Relaxed structures: P63/mmc Na3As(0001) on P-3m1 MgBe2N2(0001)

1 cell of Na3As(0001) on 3 of MgBe2N2(0001), with [2-1-10] along [1-100]; the film is strained by +1.5% and +1.5% in the plane and −0.3% along its normal. The learned potential PET-MAD placed the film on the substrate, for up to three pairs of terminations. DFT then relaxed up to 6 Å on each side of the interface, with the rest of the substrate held and the rest of the film rigid, and the same atoms of each slab alone.

The interface (5 As, 24 Be, 12 Mg, 24 N and 15 Na atoms), relaxed in r2SCAN+rVV10:
80
Lattice="0 5.0874 0 -4.4058 -2.5437 0 0 0 56" pbc="T T F"
Be -4.403 0.849 7.167
Be -1.466 0.849 7.167
Be -2.935 3.392 7.167
N -4.404 -0.847 7.514
N -1.466 -0.847 7.514
N -2.935 1.696 7.514
Mg -2.932 0.002 8.961
Mg -4.4 2.545 8.961
Mg -1.463 2.545 8.961
N -4.402 0.849 10.363
N -1.465 0.849 10.363
N -2.933 3.393 10.363
Be -4.403 -0.846 10.835
Be -1.466 -0.846 10.835
Be -2.934 1.697 10.835
Be -2.937 -1.696 12.126
Be -1.469 0.848 12.126
Be 0 3.392 12.126
N -1.469 -0.848 12.606
N -2.937 1.696 12.606
N 0 1.696 12.606
Mg -2.937 0 14.002
Mg 0 0 14.002
Mg -1.469 2.544 14.002
N -2.937 -1.696 15.399
N -1.469 0.848 15.399
N 0 3.392 15.399
Be -1.469 -0.848 15.879
Be -2.937 1.696 15.879
Be 0 1.696 15.879
Be -2.937 -1.696 17.18
Be -1.469 0.848 17.18
Be 0 3.392 17.18
N -1.469 -0.848 17.659
N -2.937 1.696 17.659
N 0 1.696 17.659
Mg -2.937 0 19.056
Mg 0 0 19.056
Mg -1.469 2.544 19.056
N -2.937 -1.696 20.452
N -1.469 0.848 20.452
N 0 3.392 20.452
Be -1.469 -0.848 20.932
Be -2.937 1.696 20.932
Be 0 1.696 20.932
Be -2.937 -1.696 22.226
Be -1.468 0.848 22.23
Be 0 3.392 22.228
N -4.402 -0.848 22.703
N -2.939 1.699 22.703
N -1.47 4.236 22.703
Mg -2.936 0.001 24.109
Mg -0.002 0 24.109
Mg -1.467 2.541 24.109
N -1.468 0.847 25.481
N -4.405 0.847 25.555
N -2.937 3.39 25.645
Be -1.446 -0.819 25.918
Be -2.922 1.66 25.915
Be -0.036 1.7 25.918
Na -2.931 3.378 28.271
Na -4.395 0.832 29.542
As -1.458 0.831 29.524
Na -2.922 3.368 31.168
Na -1.454 0.825 32.526
Na -4.391 0.822 34.073
As -2.921 3.364 34.074
Na -1.454 0.823 35.585
Na -2.924 3.366 37.011
Na -4.394 0.825 38.521
As -1.454 0.828 38.523
Na -2.924 3.368 40.034
Na -1.455 0.824 41.463
Na -4.391 0.822 42.972
As -2.921 3.364 42.973
Na -1.468 0.822 44.496
Na -2.932 3.362 45.892
Na -4.393 0.826 47.379
As -1.454 0.829 47.471
Na -2.924 3.373 48.889

The strained slab of P63/mmc Na3As(0001) alone (5 As and 15 Na atoms), relaxed in r2SCAN+rVV10:
20
Lattice="0 5.0874 0 -4.4058 -2.5437 0 0 0 34.56" pbc="T T F"
Na -2.913 3.372 6.919
As -1.438 0.824 8.335
Na -4.372 0.822 8.432
Na -2.904 3.356 9.9
Na -1.439 0.816 11.303
Na -4.384 0.821 12.825
As -2.914 3.363 12.826
Na -1.448 0.822 14.338
Na -2.917 3.365 15.763
Na -4.387 0.823 17.273
As -1.447 0.827 17.276
Na -2.917 3.366 18.787
Na -1.448 0.822 20.215
Na -4.384 0.821 21.724
As -2.914 3.363 21.725
Na -1.461 0.821 23.248
Na -2.925 3.361 24.644
Na -4.386 0.824 26.131
As -1.448 0.827 26.223
Na -2.917 3.371 27.641
